Relaxed crystal structures

Li2MgSb (Fm-3m), relaxed in r2SCAN:
{"group": "Fm-3m", "cell": {"a": 6.759}, "sites": [["Li", "8c", 0.25, 0.25, 0.25], ["Mg", "4a", 0, 0, 0], ["Sb", "4b", 0.5, 0.5, 0.5]]}

SnSbTe2 (R-3m), relaxed in r2SCAN:
{"group": "R-3m", "cell": {"a": 4.621, "c": 20.34}, "sites": [["Sn", "3a", 0, 0, 0], ["Sb", "3b", 0, 0, 0.5], ["Te", "6c", 0, 0, 0.2493]]}

Pb2SbTe (R-3m), relaxed in r2SCAN:
{"group": "R-3m", "cell": {"a": 4.509, "c": 22.539}, "sites": [["Te", "3a", 0, 0, 0], ["Sb", "3b", 0, 0, 0.5], ["Pb", "6c", 0, 0, 0.2455]]}

LiIn2Sb (P4/mmm), relaxed in r2SCAN:
{"group": "P4/mmm", "cell": {"a": 4.403, "c": 4.959}, "sites": [["Li", "1a", 0, 0, 0], ["Sb", "1c", 0.5, 0.5, 0], ["In", "2e", 0, 0.5, 0.5]]}

InSbTe2 (P4/mmm), relaxed in r2SCAN:
{"group": "P4/mmm", "cell": {"a": 4.447, "c": 6.253}, "sites": [["In", "1a", 0, 0, 0], ["Te", "1c", 0.5, 0.5, 0], ["Sb", "1d", 0.5, 0.5, 0.5], ["Te", "1b", 0, 0, 0.5]]}

InSbTe2 (R-3m), relaxed in r2SCAN:
{"group": "R-3m", "cell": {"a": 4.471, "c": 22.25}, "sites": [["In", "3a", 0, 0, 0], ["Sb", "3b", 0, 0, 0.5], ["Te", "6c", 0, 0, 0.2459]]}

InSbTe2 (I41/amd), relaxed in r2SCAN:
{"group": "I4_1/amd", "origin": 1, "cell": {"a": 6.31, "c": 12.623}, "sites": [["In", "4a", 0, 0, 0], ["Sb", "4b", 0, 0, 0.5], ["Te", "8e", 0, 0, 0.2547]]}

BiSbTe2 (P3m1), relaxed in r2SCAN:
{"group": "P3m1", "cell": {"a": 4.378, "c": 25.331}, "sites": [["Sb", "1a", 0, 0, 0], ["Sb", "1b", "1/3", "2/3", 0.0593], ["Te", "1c", "2/3", "1/3", 0.1702], ["Bi", "1a", 0, 0, 0.2386], ["Te", "1b", "1/3", "2/3", 0.32], ["Bi", "1c", "2/3", "1/3", 0.4017], ["Te", "1a", 0, 0, 0.4698], ["Te", "1b", "1/3", "2/3", 0.5984], ["Sb", "1c", "2/3", "1/3", 0.6633], ["Te", "1a", 0, 0, 0.7407], ["Bi", "1b", "1/3", "2/3", 0.8219], ["Te", "1c", "2/3", "1/3", 0.8907]]}

BiSbTe2 (P3m1), relaxed in PBEsol:
{"group": "P3m1", "cell": {"a": 4.351, "c": 23.727}, "sites": [["Sb", "1a", 0, 0, 0], ["Sb", "1b", "1/3", "2/3", 0.064], ["Te", "1c", "2/3", "1/3", 0.1635], ["Bi", "1a", 0, 0, 0.2372], ["Te", "1b", "1/3", "2/3", 0.3225], ["Bi", "1c", "2/3", "1/3", 0.4081], ["Te", "1a", 0, 0, 0.4814], ["Te", "1b", "1/3", "2/3", 0.591], ["Sb", "1c", "2/3", "1/3", 0.6607], ["Te", "1a", 0, 0, 0.7417], ["Bi", "1b", "1/3", "2/3", 0.8267], ["Te", "1c", "2/3", "1/3", 0.9009]]}

Pb2SbTe (P4/mmm), relaxed in r2SCAN:
{"group": "P4/mmm", "cell": {"a": 4.511, "c": 6.534}, "sites": [["Sb", "1a", 0, 0, 0], ["Pb", "1c", 0.5, 0.5, 0], ["Te", "1d", 0.5, 0.5, 0.5], ["Pb", "1b", 0, 0, 0.5]]}

PbSbTe2 (P4/mmm), relaxed in r2SCAN:
{"group": "P4/mmm", "cell": {"a": 4.538, "c": 6.431}, "sites": [["Pb", "1a", 0, 0, 0], ["Te", "1c", 0.5, 0.5, 0], ["Sb", "1d", 0.5, 0.5, 0.5], ["Te", "1b", 0, 0, 0.5]]}

Pb2SbTe (P4/nmm), relaxed in r2SCAN:
{"group": "P4/nmm", "origin": 1, "cell": {"a": 4.506, "c": 13.138}, "sites": [["Sb", "2c", 0, 0.5, 0.1283], ["Pb", "2c", 0, 0.5, 0.3794], ["Te", "2c", 0, 0.5, 0.6263], ["Pb", "2c", 0, 0.5, 0.89]]}

GeSbTe2 (R-3m), relaxed in r2SCAN:
{"group": "R-3m", "cell": {"a": 4.246, "c": 21.963}, "sites": [["Ge", "3a", 0, 0, 0], ["Sb", "3b", 0, 0, 0.5], ["Te", "6c", 0, 0, 0.2556]]}
